Relaxed structures: P63/mmc Ti2AlC(0001) on 4H SiC(0001)A

4 cells of Ti2AlC(0001) on 4 of SiC(0001)A, with [1-210] along [11-20]; the film is strained by +0.7% and +0.7% in the plane and −0.4% along its normal. The learned potential PET-MAD placed the film on the substrate, for up to three pairs of terminations. DFT then relaxed up to 6 Å on each side of the interface, with the rest of the substrate held and the rest of the film rigid, and the same atoms of each slab alone.

The strained slab of P63/mmc Ti2AlC(0001) alone (8 Al, 8 C and 16 Ti atoms), relaxed in r2SCAN+rVV10:
32
Lattice="6.1479 0 0 -3.074 5.3243 0 0 0 25.6" pbc="T T F"
Ti 1.538 2.659 7.143
Ti 4.611 2.659 7.143
Ti 0.001 5.322 7.143
Ti 3.074 5.322 7.143
C 1.535 0.886 8.253
C 4.609 0.886 8.253
C -0.002 3.548 8.253
C 3.072 3.548 8.253
Ti -0.003 1.774 9.423
Ti 3.071 1.774 9.423
Ti -1.54 4.436 9.423
Ti 1.534 4.436 9.423
Al 1.534 2.662 11.683
Al 4.608 2.662 11.683
Al -0.003 5.324 11.683
Al 3.071 5.324 11.683
Ti -0.002 1.775 13.926
Ti 3.072 1.775 13.926
Ti -1.539 4.437 13.926
Ti 1.535 4.437 13.926
C 1.535 0.887 15.066
C 4.609 0.887 15.066
C -0.002 3.549 15.066
C 3.072 3.549 15.066
Ti 3.071 0 16.224
Ti 6.145 0 16.224
Ti 1.534 2.662 16.224
Ti 4.608 2.662 16.224
Al 0.001 1.778 18.449
Al 3.075 1.778 18.449
Al -1.536 4.44 18.449
Al 1.538 4.44 18.449

The interface (8 Al, 48 C, 40 Si and 16 Ti atoms), relaxed in r2SCAN+rVV10:
112
Lattice="6.1479 0 0 -3.074 5.3243 0 0 0 50.4" pbc="T T F"
C 1.532 0.915 6.719
C 0.015 3.538 6.73
C 3.045 3.537 6.725
Si 1.531 2.664 7.15
Si -1.545 2.845 7.225
Si -2.903 5.225 7.234
Si -0.171 5.233 7.227
C 3.09 0.01 9.135
C 6.129 0.01 9.136
C 4.609 2.639 9.136
C 1.536 2.662 9.141
Si 0.011 1.781 9.742
Si 3.061 1.78 9.742
Si -1.537 4.435 9.744
Si 1.536 4.423 9.742
C 0 1.775 11.638
C 3.074 1.775 11.638
C -1.537 4.437 11.638
C 1.537 4.437 11.638
Si 0 0 12.261
Si 3.074 0 12.261
Si -1.537 2.662 12.261
Si 1.537 2.662 12.261
C 0 0 14.147
C 3.074 0 14.147
C -1.537 2.662 14.147
C 1.537 2.662 14.147
Si 1.537 0.887 14.778
Si 4.611 0.887 14.778
Si 0 3.549 14.778
Si 3.074 3.549 14.778
C 1.537 0.887 16.669
C 4.611 0.887 16.669
C 0 3.549 16.669
C 3.074 3.549 16.669
Si 0 0 17.293
Si 3.074 0 17.293
Si -1.537 2.662 17.293
Si 1.537 2.662 17.293
C 0 0 19.178
C 3.074 0 19.178
C -1.537 2.662 19.178
C 1.537 2.662 19.178
Si 0 1.775 19.809
Si 3.074 1.775 19.809
Si -1.537 4.437 19.809
Si 1.537 4.437 19.809
C 0 1.775 21.701
C 3.074 1.775 21.701
C -1.537 4.437 21.701
C 1.537 4.437 21.701
Si 0 0 22.324
Si 3.074 0 22.324
Si -1.537 2.662 22.324
Si 1.537 2.662 22.324
C 0 0 24.21
C 3.074 0 24.21
C -1.537 2.662 24.21
C 1.537 2.662 24.21
Si 1.537 0.887 24.84
Si 4.611 0.887 24.84
Si 0 3.549 24.84
Si 3.074 3.549 24.84
C 1.541 0.885 26.746
C 4.607 0.885 26.746
C 3.074 3.55 26.705
C 0 3.555 26.746
Si 1.554 2.672 27.343
Si 4.595 2.672 27.343
Si 3.074 5.306 27.343
Si 3.074 0 27.399
C 1.56 2.675 29.216
C 4.59 2.675 29.217
C 3.074 5.299 29.216
C 3.074 0.001 29.335
Si 0.001 1.775 29.7
Si 3.075 1.796 29.954
Si -1.554 4.427 29.954
Si 1.555 4.427 29.953
C 0.003 1.774 31.449
Ti -0.004 0.039 32.38
Ti 3.073 0.002 32.378
Ti -1.507 2.646 32.378
Ti 1.502 2.647 32.38
C 1.554 0.879 33.594
C 4.591 0.879 33.593
C -0.002 3.572 33.593
C 3.075 3.55 33.607
Ti -0.002 1.777 34.743
Ti 3.073 1.776 34.71
Ti -1.538 4.439 34.71
Ti 1.537 4.438 34.711
Al 3.071 0.002 36.981
Al 6.146 0.002 36.981
Al 1.534 2.665 36.981
Al 4.609 2.665 36.981
Ti -0.002 1.778 39.223
Ti 3.072 1.778 39.223
Ti -1.539 4.44 39.223
Ti 1.535 4.44 39.223
C 1.535 0.89 40.364
C 4.609 0.89 40.364
C -0.002 3.553 40.364
C 3.072 3.553 40.364
Ti -0.002 0.003 41.522
Ti 3.072 0.003 41.522
Ti -1.539 2.665 41.522
Ti 1.535 2.665 41.522
Al 0.002 1.781 43.746
Al 3.076 1.781 43.746
Al -1.535 4.443 43.746
Al 1.539 4.443 43.746

The interface (8 Al, 48 C, 40 Si and 16 Ti atoms), relaxed in r2SCAN+rVV10:
112
Lattice="6.1479 0 0 -3.074 5.3243 0 0 0 50.4" pbc="T T F"
C 0.018 0.01 6.717
C 3.049 0.013 6.722
C 1.536 2.64 6.725
Si 4.608 0.702 7.226
Si 1.532 0.888 7.153
Si 0.149 3.639 7.223
Si 2.921 3.638 7.222
C 1.536 0.887 9.14
C 4.61 0.903 9.135
C -0.016 3.542 9.134
C 3.088 3.54 9.134
Si 0.014 0.008 9.719
Si 3.058 0.009 9.72
Si 1.536 2.645 9.72
Si 4.611 2.661 9.728
C 0 0 11.619
C 3.074 0 11.619
C -1.537 2.662 11.619
C 1.537 2.662 11.619
Si 0 1.775 12.249
Si 3.074 1.775 12.249
Si -1.537 4.437 12.249
Si 1.537 4.437 12.249
C 0 1.775 14.141
C 3.074 1.775 14.141
C -1.537 4.437 14.141
C 1.537 4.437 14.141
Si 0 0 14.764
Si 3.074 0 14.764
Si -1.537 2.662 14.764
Si 1.537 2.662 14.764
C 0 0 16.65
C 3.074 0 16.65
C -1.537 2.662 16.65
C 1.537 2.662 16.65
Si 1.537 0.887 17.281
Si 4.611 0.887 17.281
Si 0 3.549 17.281
Si 3.074 3.549 17.281
C 1.537 0.887 19.173
C 4.611 0.887 19.173
C 0 3.549 19.173
C 3.074 3.549 19.173
Si 0 0 19.796
Si 3.074 0 19.796
Si -1.537 2.662 19.796
Si 1.537 2.662 19.796
C 0 0 21.681
C 3.074 0 21.681
C -1.537 2.662 21.681
C 1.537 2.662 21.681
Si 0 1.775 22.312
Si 3.074 1.775 22.312
Si -1.537 4.437 22.312
Si 1.537 4.437 22.312
C 0 1.775 24.204
C 3.074 1.775 24.204
C -1.537 4.437 24.204
C 1.537 4.437 24.204
Si 0 0 24.827
Si 3.074 0 24.827
Si -1.537 2.662 24.827
Si 1.537 2.662 24.827
C 3.081 0.004 26.71
C 6.14 0.004 26.71
C 1.537 2.662 26.724
C 4.611 2.654 26.71
Si 1.536 0.868 27.331
Si -0.018 3.559 27.331
Si 3.091 3.56 27.331
Si 4.611 0.888 27.377
C 1.536 0.861 29.207
C -0.023 3.562 29.209
C 3.096 3.563 29.207
C 4.61 0.888 29.318
Si 1.537 2.662 29.684
Si -1.538 2.683 29.948
Si -3.057 5.314 29.947
Si -0.019 5.314 29.948
C 1.543 2.66 31.434
Ti 1.534 0.924 32.365
Ti 4.61 0.888 32.37
Ti 0.029 3.533 32.361
Ti 3.041 3.534 32.365
C -0.02 1.766 33.578
C 3.091 1.765 33.58
C -1.535 4.436 33.592
C 1.535 4.459 33.578
Ti -0.001 0.001 34.694
Ti 3.074 0.001 34.694
Ti 1.535 2.664 34.726
Ti 4.61 2.662 34.694
Al 1.535 0.889 36.964
Al 4.609 0.889 36.964
Al -0.002 3.551 36.964
Al 3.071 3.551 36.964
Ti -0.002 0.002 39.207
Ti 3.072 0.002 39.207
Ti -1.539 2.664 39.207
Ti 1.535 2.664 39.207
C -0.001 1.777 40.347
C 3.072 1.777 40.347
C -1.538 4.439 40.347
C 1.535 4.439 40.347
Ti 1.535 0.889 41.505
Ti 4.609 0.889 41.505
Ti -0.002 3.552 41.505
Ti 3.072 3.552 41.505
Al 0.002 0.005 43.729
Al 3.076 0.005 43.729
Al -1.535 2.668 43.729
Al 1.539 2.668 43.729
